Relaxed surfaces of RbScAl4CTeSe5 (Cm)

Miller indices refer to the conventional cell with roughly a = 13.1 Å, b = 7.6 Å, c = 7.5 Å, beta = 124.8°. A slab's termination, or an adsorbate's site, needn't be the most stable one. Unless it was free, the lattice is the bulk crystal's, which may come from another functional.

A (010) slab (12 Al, 3 C, 3 Rb, 3 Sc, 15 Se and 3 Te atoms), relaxed in r2SCAN+rVV10:
39
Lattice="7.495 0 0 -0.006 10.7853 0 0 0 27.4415" pbc="T T F"
Se 5.44 7.678 7.789
Se 1.671 7.826 7.836
Al 7.33 6.745 8.662
Sc 3.599 8.088 9.533
Rb 7.467 10.501 9.456
Te 3.822 0.16 9.592
Se 3.489 5.256 9.666
C 7.307 5.478 10.177
Al 5.609 4.584 10.477
Al 1.438 4.483 10.574
Se 1.492 2.387 11.639
Al 7.352 6.836 11.648
Se 1.763 8.257 11.696
Se 5.289 7.987 11.818
Al 3.571 1.007 11.997
Se 5.326 2.801 11.956
Sc 7.293 2.47 13.721
Te 0.25 5.319 13.721
Rb 3.766 5.543 13.721
Al 5.1 9.523 13.721
Al 1.939 9.586 13.721
Se 7.233 10.67 13.721
C 3.541 10.766 13.721
Al 3.571 1.007 15.444
Se 5.326 2.801 15.485
Se 5.289 7.987 15.623
Se 1.763 8.257 15.745
Se 1.492 2.387 15.803
Al 7.352 6.836 15.793
Al 1.438 4.483 16.868
Al 5.609 4.584 16.964
C 7.307 5.478 17.265
Te 3.822 0.16 17.849
Se 3.489 5.256 17.775
Sc 3.599 8.088 17.908
Rb 7.467 10.501 17.986
Al 7.33 6.745 18.78
Se 1.671 7.826 19.606
Se 5.44 7.678 19.652

A (100) slab (8 Al, 2 C, 2 Rb, 2 Sc, 10 Se and 2 Te atoms), relaxed in r2SCAN+rVV10 with the first 11 atoms held:
26
Lattice="7.495 0 0 0 7.6274 0 0 0 25.3539" pbc="T T F"
Sc 3.545 0 11.726
Se 5.352 1.957 11.747
Se 5.352 5.67 11.747
Se 1.648 1.829 12.011
Se 1.648 5.798 12.011
Al 5.141 3.814 13.343
Al 1.924 3.814 13.405
Te 3.94 0 14.517
Se 7.249 3.814 14.504
Rb 0 0 14.566
C 3.553 3.814 14.573
Al 1.173 0 8.131
Al 6.066 0 8.056
Se 3.57 0 8.756
Te 7.408 3.814 8.758
Rb 3.55 3.814 9.433
C 7.328 0 9.53
Al 7.333 1.73 10.458
Al 7.333 5.898 10.458
Al 3.447 2.295 15.823
Al 3.447 5.332 15.823
Sc 0.106 3.814 17.049
Se 1.606 1.781 17.182
Se 1.606 5.847 17.182
Se 5.188 2.62 17.603
Se 5.188 5.007 17.603

A (100) slab (8 Al, 2 C, 2 Rb, 2 Sc, 10 Se and 2 Te atoms), relaxed in r2SCAN+rVV10 with the first 11 atoms held:
26
Lattice="7.495 0 0 0 7.6274 0 0 0 25.3539" pbc="T T F"
Sc 3.545 0 11.726
Se 5.352 1.957 11.747
Se 5.352 5.67 11.747
Se 1.648 1.829 12.011
Se 1.648 5.798 12.011
Al 5.141 3.814 13.343
Al 1.924 3.814 13.405
Te 3.94 0 14.517
Se 7.249 3.814 14.504
Rb 0 0 14.566
C 3.553 3.814 14.573
Al 6.202 0 7.938
Al 1.3 0 8.264
Se 3.618 0 8.794
Te 7.428 3.814 8.761
Rb 3.578 3.814 9.425
C 7.33 0 9.52
Al 7.331 1.731 10.454
Al 7.331 5.896 10.454
Al 3.447 2.295 15.822
Al 3.447 5.332 15.822
Sc 0.103 3.814 17.048
Se 1.604 1.782 17.182
Se 1.604 5.846 17.182
Se 5.186 2.621 17.606
Se 5.186 5.007 17.606

A (20-1) slab (8 Al, 2 C, 2 Rb, 2 Sc, 10 Se and 2 Te atoms), relaxed in r2SCAN+rVV10 with the first 6 atoms held:
26
Lattice="7.5955 0 0 -3.7657 6.5963 0 0 0 28.0748" pbc="T T F"
Se -1.708 5.402 13.972
Se 0.349 2.093 14.103
Se 2.185 5.256 14.103
Rb 3.895 2.149 14.209
Al -3.56 6.477 15.125
Sc 0.128 4.336 15.497
Se -1.482 3.078 7.85
Se 0.422 6.358 7.85
Rb -3.608 6.505 7.928
Al -0.171 4.509 9.147
Sc 4.208 1.967 9.277
Se 2.001 1.055 10.685
Se 3.905 4.335 10.685
C 0.132 4.333 11.062
Te 5.7 1.101 11.346
Al -1.542 5.305 11.612
Al 0.27 2.462 11.709
Al 1.826 5.141 11.709
C -3.56 6.477 16.944
Se -1.749 3.182 17.25
Se 0.199 6.538 17.25
Al 6.305 0.749 17.88
Te 1.823 3.351 17.871
Al 1.674 0.71 17.968
Al 4.043 4.79 17.968
Se -3.578 6.487 19.885

A (10-1) slab (12 Al, 3 C, 3 Rb, 3 Sc, 15 Se and 3 Te atoms), relaxed in r2SCAN+rVV10 with the first 17 atoms held:
39
Lattice="7.6274 0 0 0 10.7853 0 0 0 27.0987" pbc="T T F"
Se 1.957 2.822 11.654
Se 5.67 2.822 11.654
Se 1.985 7.95 11.697
Se 5.643 7.95 11.697
Al 0 6.556 11.974
Se 3.814 0.065 13.552
Al 1.594 4.183 13.626
Al 6.034 4.183 13.626
C 0 5.39 13.603
Sc 3.814 8.237 13.594
Rb 0 0.004 13.798
Te 3.814 5.446 13.991
Al 0 6.621 15.191
Se 1.829 2.56 15.445
Se 5.798 2.56 15.445
Se 1.857 8.216 15.401
Se 5.771 8.216 15.401
Se 1.95 2.588 7.868
Se 5.678 2.588 7.868
Al 3.814 1.506 8.662
Te 0 10.677 9.218
Sc 0 2.978 9.584
Rb 3.814 5.215 9.565
Se 0 5.568 9.818
C 3.814 0.103 10.094
Al 2.159 9.907 10.366
Al 5.468 9.907 10.366
Al 3.814 1.391 11.611
Al 3.814 1.32 15.561
Al 2.125 9.975 16.958
Al 5.503 9.975 16.958
C 3.814 0.131 17.155
Se 0 5.571 17.309
Sc 0 2.974 17.591
Rb 3.814 5.285 17.721
Te 0 10.645 18.248
Al 3.814 1.593 18.52
Se 1.959 2.695 19.309
Se 5.668 2.695 19.309

A (111) slab (24 Al, 6 C, 6 Rb, 6 Sc, 30 Se and 6 Te atoms), relaxed in r2SCAN+rVV10 with the first 32 atoms held:
78
Lattice="10.6936 0 0 -0.1915 15.1838 0 0 0 27.2366" pbc="T T F"
Se 2.885 5.718 11.597
Se 2.789 13.31 11.597
Se 8.237 2.114 11.692
Se 8.242 5.941 11.747
Se 8.141 9.706 11.692
Se 8.146 13.533 11.747
Al 4.422 0.076 11.936
Te 2.583 1.886 11.906
Al 4.327 7.668 11.936
Te 2.487 9.478 11.906
Se 5.494 3.914 13.418
Se 5.398 11.505 13.418
Al 6.6 6.096 13.523
Al 6.504 13.688 13.523
C 5.575 0.159 13.568
Al 6.716 1.806 13.565
Se 0.197 4.109 13.596
C 5.479 7.751 13.568
Al 6.621 9.398 13.565
Se 0.102 11.701 13.596
Rb 0.092 0.066 13.672
Sc 2.86 4.066 13.67
Rb -0.004 7.658 13.672
Sc 2.764 11.658 13.67
Al 4.462 0.235 15.239
Al 4.366 7.827 15.239
Se 8.325 1.955 15.395
Se 8.229 9.547 15.395
Se 2.989 2.178 15.545
Se 2.888 5.943 15.489
Se 2.893 9.77 15.545
Se 2.792 13.535 15.489
Te 7.674 5.823 7.594
Te 7.578 13.415 7.594
Se 2.683 3.894 8.13
Se 2.587 11.486 8.13
Al 9.75 5.249 8.775
Al 9.654 12.841 8.775
Se 0.271 7.428 9.182
Se 0.175 15.02 9.182
Al 1.319 2.644 9.617
Al 1.223 10.236 9.617
Al 1.559 5.357 9.684
Al 1.463 12.949 9.684
Se 5.459 0.257 9.787
Se 5.364 7.848 9.787
Sc 7.946 0.062 9.854
Rb 5.519 3.903 9.937
C 0.026 4.073 9.945
Sc 7.85 7.654 9.854
Rb 5.423 11.495 9.937
C -0.069 11.665 9.945
Al 9.694 3.988 11.561
Al 9.598 11.58 11.561
Al 9.572 3.996 15.58
Al 9.476 11.588 15.58
Te 7.816 5.845 15.876
Te 7.721 13.437 15.876
Al 1.004 2.159 16.718
Al 0.908 9.751 16.718
C 0.196 3.855 16.953
C 0.101 11.447 16.953
Al 1.25 5.471 17.342
Al 1.155 13.063 17.342
Se 5.507 0.474 17.442
Se 5.411 8.066 17.442
Se 0.168 0.123 17.506
Se 0.073 7.715 17.506
Sc 8.048 0.722 17.596
Sc 7.952 8.314 17.596
Rb 5.225 4.027 17.783
Rb 5.13 11.619 17.783
Al 10.347 3.713 18.801
Al 10.251 11.305 18.801
Se 8.396 2.622 19.396
Se 8.3 10.214 19.396
Se 1.409 4.996 19.706
Se 1.313 12.588 19.706
